Relaxed structures: C2/c SrGa4O7(100) on I4122 CdAs2(110)

2 cells of SrGa4O7(100) on 4 of CdAs2(110), with [010] along [001]; the film is strained by +2.0% and −0.9% in the plane and −0.3% along its normal. The learned potential PET-MAD placed the film on the substrate, for up to three pairs of terminations. DFT then relaxed up to 6 Å on each side of the interface, with the rest of the substrate held and the rest of the film rigid, and the same atoms of each slab alone.

The interface (64 As, 32 Cd, 48 Ga, 84 O and 12 Sr atoms), relaxed in r2SCAN+rVV10:
240
Lattice="9.4017 0 0 0 11.3092 0 0 0 56" pbc="T T F"
Cd 0.021 11.258 7.572
Cd 4.722 11.258 7.572
As 0.635 4.64 8.911
As 5.336 4.64 8.911
As 4.064 6.673 8.907
As 8.765 6.673 8.907
As 1.862 1.122 9.039
As 6.563 1.122 9.039
As 2.836 10.188 9.053
As 7.537 10.188 9.053
Cd 3.63 2.998 10.086
Cd 8.331 2.998 10.086
Cd 1.07 8.304 10.093
Cd 5.77 8.304 10.093
As 0.577 1.075 11.115
As 5.278 1.075 11.115
As 1.734 4.602 11.08
As 6.435 4.602 11.08
As 2.966 6.702 11.081
As 7.666 6.702 11.081
As 4.131 10.235 11.125
As 8.832 10.235 11.125
Cd 2.35 0 12.859
Cd 7.051 0 12.859
Cd 0 5.655 12.859
Cd 4.701 5.655 12.859
As 4.113 1.071 14.615
As 8.814 1.071 14.615
As 2.938 4.583 14.615
As 7.639 4.583 14.615
As 1.763 6.726 14.615
As 6.464 6.726 14.615
As 0.588 10.238 14.615
As 5.288 10.238 14.615
Cd 1.175 2.827 15.687
Cd 5.876 2.827 15.687
Cd 3.526 8.482 15.687
Cd 8.226 8.482 15.687
As 2.938 1.071 16.758
As 7.639 1.071 16.758
As 4.113 4.583 16.758
As 8.814 4.583 16.758
As 0.588 6.726 16.758
As 5.288 6.726 16.758
As 1.763 10.238 16.758
As 6.464 10.238 16.758
Cd 0 0 18.514
Cd 4.701 0 18.514
Cd 2.35 5.655 18.514
Cd 7.051 5.655 18.514
As 1.763 1.071 20.27
As 6.464 1.071 20.27
As 0.588 4.583 20.27
As 5.288 4.583 20.27
As 4.113 6.726 20.27
As 8.814 6.726 20.27
As 2.938 10.238 20.27
As 7.639 10.238 20.27
Cd 3.526 2.827 21.341
Cd 8.226 2.827 21.341
Cd 1.175 8.482 21.341
Cd 5.876 8.482 21.341
As 0.588 1.071 22.413
As 5.288 1.071 22.413
As 1.763 4.583 22.413
As 6.464 4.583 22.413
As 2.938 6.726 22.413
As 7.639 6.726 22.413
As 4.113 10.238 22.413
As 8.814 10.238 22.413
Cd 4.715 5.684 24.147
Cd 2.368 0.021 24.152
Cd 7.045 0.003 24.191
Cd 9.396 5.646 24.169
As 1.791 6.8 25.846
As 8.785 1.132 25.941
As 2.923 4.639 25.891
As 7.575 4.574 25.89
As 6.501 6.77 25.883
As 0.63 10.332 25.933
As 4.069 1.055 25.95
As 5.315 10.262 25.987
Cd 8.134 8.716 26.821
Cd 1.323 2.688 26.946
Cd 5.918 2.676 26.988
Cd 3.408 8.692 27.102
As 0.426 6.817 27.905
As 4.258 4.61 27.962
As 8.834 4.585 27.995
As 5.255 6.818 27.993
As 7.694 1.088 28.14
As 3.012 1.047 28.175
As 1.634 10.319 28.165
As 6.474 10.304 28.163
Cd 2.182 5.52 29.258
Cd 7.241 5.992 29.581
Sr 9.372 2.19 30.808
O 2.2 1.277 30.894
O 2.368 4.119 30.931
O 2.602 9.758 30.911
Sr 4.704 10.973 30.854
O 2.437 6.885 30.974
Sr 0.372 8.358 30.989
Sr 4.587 5.234 31.402
O 6.75 6.288 31.848
O 6.631 0.64 32.031
O 7.584 3.462 32.016
Ga 3.093 8.254 32.035
O 7.715 9.092 32.026
Ga 1.872 11.046 32.035
O 0.073 0.074 32.098
Ga 2.903 2.481 32.087
O 4.862 8.633 32.102
O 4.687 2.964 32.181
O 0.073 5.936 32.157
Ga 1.759 5.268 32.293
Ga 6.304 2.306 32.73
Ga 7.965 5.113 32.722
Ga 6.442 7.971 32.672
Ga 7.883 10.784 32.724
O 3.167 0.623 33.096
O 1.714 8.994 33.098
O 1.629 3.439 33.161
O 3.19 6.082 33.202
O 7.619 4.959 34.539
O 6.644 7.759 34.518
O 6.576 2.145 34.574
O 7.623 10.617 34.564
Ga 3.257 0.52 34.932
Ga 1.577 8.993 34.927
Ga 1.566 3.343 34.999
Ga 3.261 6.166 35.022
Ga 6.528 0.497 35.527
Ga 7.686 3.324 35.523
Ga 6.55 6.155 35.526
Ga 7.704 8.983 35.519
O 2.812 2.15 35.641
O 9.368 2.714 35.596
O 4.87 5.544 35.603
O 2.814 7.814 35.65
O 9.387 8.368 35.569
O 2.003 10.643 35.596
O 4.844 11.194 35.569
O 2.007 4.978 35.687
O 7.433 0.843 37.07
Sr 0.657 0.874 37.073
Sr 4.192 3.685 37.062
O 6.811 3.71 37.067
Sr 0.657 6.529 37.073
O 7.433 6.497 37.07
Sr 4.192 9.34 37.062
O 6.811 9.365 37.067
O 2.015 2.395 38.549
O 2.853 5.206 38.549
O 2.015 8.05 38.549
O 2.853 10.861 38.549
Ga 6.531 1.26 38.604
O 4.83 1.863 38.608
Ga 7.709 4.098 38.61
O 0.007 4.705 38.634
Ga 6.531 6.915 38.604
O 4.83 7.517 38.608
Ga 7.709 9.752 38.61
O 0.007 10.359 38.634
Ga 3.253 1.199 39.23
Ga 1.594 4.036 39.237
Ga 3.253 6.854 39.23
Ga 1.594 9.691 39.237
O 7.694 2.43 39.504
O 6.547 5.262 39.517
O 7.694 8.084 39.504
O 6.547 10.917 39.517
O 3 1.106 41.08
O 1.849 3.941 41.091
O 3 6.761 41.08
O 1.849 9.596 41.091
Ga 7.952 2.33 41.356
Ga 6.293 5.165 41.366
Ga 7.952 7.985 41.356
Ga 6.293 10.82 41.366
O 6.693 1.159 42.045
O 0.137 1.659 41.956
Ga 1.836 2.273 41.983
O 4.713 4.502 41.985
Ga 3.015 5.11 41.991
O 6.693 6.814 42.045
O 0.137 7.314 41.956
Ga 1.836 7.927 41.983
O 4.713 10.156 41.985
Ga 3.015 10.765 41.991
O 7.528 3.968 42.05
O 7.528 9.623 42.05
O 2.732 2.649 43.529
Sr 5.358 2.68 43.532
O 2.11 5.516 43.526
Sr 8.893 5.491 43.521
O 2.732 8.303 43.529
Sr 5.358 8.335 43.532
Sr 8.893 11.146 43.521
O 2.11 11.171 43.526
O 0.113 3.588 44.945
O 0.113 9.242 44.945
O 4.678 0.765 44.976
O 4.678 6.42 44.976
Ga 2.951 0.131 45.144
O 7.55 1.237 45.071
Ga 1.848 2.944 45.115
Ga 2.951 5.786 45.144
O 7.55 6.891 45.071
Ga 1.848 8.598 45.115
O 6.514 3.989 45.524
O 6.514 9.643 45.524
Ga 6.183 0.2 45.739
Ga 8.071 2.884 45.698
Ga 6.183 5.855 45.739
Ga 8.071 8.538 45.698
O 1.749 1.288 45.946
O 3.009 4.112 45.925
O 1.749 6.943 45.946
O 3.009 9.767 45.925
O 7.723 2.712 47.554
Ga 6.187 3.784 47.586
O 6.607 5.634 47.585
O 7.723 8.367 47.554
Ga 6.187 9.439 47.586
O 6.607 11.289 47.585
Ga 1.8 1.215 47.94
Ga 3.089 4.024 47.901
Ga 1.8 6.869 47.94
Ga 3.089 9.678 47.901
Ga 8.071 0.973 48.033
Ga 8.071 6.628 48.033
O 3.193 0.132 48.177
O 4.706 3.186 48.211
O 3.193 5.787 48.177
O 4.706 8.841 48.211
O 1.7 2.963 48.262
O 1.7 8.618 48.262
O 0.212 0.36 48.42
O 0.212 6.014 48.42

The strained slab of C2/c SrGa4O7(100) alone (48 Ga, 84 O and 12 Sr atoms), relaxed in r2SCAN+rVV10:
144
Lattice="9.4017 0 0 0 11.3092 0 0 0 30.72" pbc="T T F"
O 2.355 1.324 6.567
O 2.467 4.146 6.577
O 2.355 6.978 6.566
O 2.467 9.801 6.578
Sr 0.186 2.546 6.948
Sr 0.186 8.2 6.949
Sr 4.639 5.361 6.957
Sr 4.639 11.016 6.957
Ga 2.986 2.655 7.683
Ga 1.834 5.493 7.667
Ga 2.986 8.309 7.682
Ga 1.833 11.148 7.667
O 0.059 0.22 7.813
O 6.645 0.735 7.793
O 4.758 3.049 7.836
O 7.572 3.561 7.786
O 0.059 5.874 7.813
O 6.645 6.389 7.793
O 4.758 8.703 7.836
O 7.572 9.216 7.786
Ga 6.324 2.403 8.496
Ga 7.9 5.23 8.487
Ga 6.324 8.057 8.496
Ga 7.899 10.884 8.487
O 3.213 0.426 8.806
O 1.598 3.233 8.814
O 3.213 6.08 8.806
O 1.599 8.888 8.813
O 6.567 2.212 10.328
O 7.667 5.039 10.318
O 6.567 7.867 10.328
O 7.667 10.693 10.318
Ga 3.245 0.491 10.639
Ga 1.58 3.318 10.643
Ga 3.245 6.145 10.639
Ga 1.58 8.973 10.643
Ga 6.519 0.551 11.259
O 2.819 2.13 11.336
O 9.375 2.724 11.295
Ga 7.713 3.387 11.261
O 2.006 4.96 11.334
O 4.855 5.545 11.274
Ga 6.519 6.206 11.259
O 2.819 7.784 11.336
O 9.375 8.379 11.295
Ga 7.713 9.041 11.261
O 2.006 10.614 11.334
O 4.856 11.2 11.274
Sr 0.653 0.891 12.8
O 7.429 0.86 12.798
Sr 4.188 3.702 12.789
O 6.806 3.728 12.795
Sr 0.653 6.546 12.8
O 7.429 6.515 12.798
Sr 4.188 9.357 12.789
O 6.806 9.382 12.795
Ga 6.527 1.278 14.332
O 4.826 1.88 14.335
O 2.01 2.413 14.277
Ga 7.705 4.115 14.338
O 2.849 5.224 14.277
Ga 6.527 6.932 14.332
O 4.826 7.535 14.335
O 2.01 8.067 14.277
Ga 7.705 9.77 14.338
O 2.849 10.878 14.277
O 0.003 4.722 14.361
O 0.003 10.377 14.361
Ga 3.249 1.217 14.958
Ga 1.59 4.054 14.965
Ga 3.249 6.871 14.958
Ga 1.59 9.708 14.965
O 7.69 2.447 15.232
O 6.543 5.28 15.244
O 7.69 8.102 15.232
O 6.543 10.934 15.244
O 2.996 1.124 16.808
O 1.845 3.959 16.819
O 2.996 6.778 16.808
O 1.845 9.613 16.819
Ga 7.947 2.348 17.084
Ga 6.289 5.183 17.094
Ga 7.947 8.002 17.084
Ga 6.289 10.837 17.094
O 0.133 1.676 17.684
Ga 1.832 2.29 17.71
O 4.709 4.519 17.713
Ga 3.011 5.128 17.719
O 0.133 7.331 17.684
Ga 1.832 7.945 17.71
O 4.709 10.174 17.713
Ga 3.011 10.782 17.719
O 6.689 1.177 17.773
O 7.524 3.986 17.778
O 6.689 6.831 17.773
O 7.524 9.64 17.778
Sr 8.889 5.508 19.248
Sr 8.889 11.163 19.248
O 2.728 2.666 19.257
Sr 5.354 2.698 19.26
O 2.106 5.534 19.254
O 2.728 8.321 19.257
Sr 5.354 8.352 19.26
O 2.106 11.188 19.254
O 4.674 0.783 20.704
O 0.109 3.605 20.673
O 4.674 6.437 20.704
O 0.109 9.26 20.673
O 7.546 1.254 20.798
Ga 1.844 2.961 20.842
O 7.546 6.909 20.798
Ga 1.844 8.616 20.842
Ga 2.947 0.148 20.871
Ga 2.947 5.803 20.871
O 6.51 4.006 21.252
O 6.51 9.661 21.252
Ga 8.067 2.901 21.426
Ga 8.067 8.556 21.426
Ga 6.179 0.217 21.467
Ga 6.179 5.872 21.467
O 1.745 1.306 21.674
O 3.005 4.13 21.653
O 1.745 6.96 21.674
O 3.005 9.784 21.653
O 7.719 2.73 23.282
Ga 6.183 3.802 23.313
O 6.603 5.652 23.313
O 7.719 8.384 23.282
Ga 6.183 9.456 23.313
O 6.603 11.306 23.313
Ga 3.085 4.041 23.629
Ga 3.085 9.696 23.629
Ga 1.796 1.232 23.668
Ga 1.796 6.887 23.668
Ga 8.067 0.991 23.761
Ga 8.067 6.645 23.761
O 3.189 0.15 23.905
O 4.702 3.203 23.939
O 3.189 5.804 23.905
O 4.702 8.858 23.939
O 1.696 2.981 23.989
O 1.696 8.635 23.989
O 0.208 0.377 24.148
O 0.208 6.032 24.148
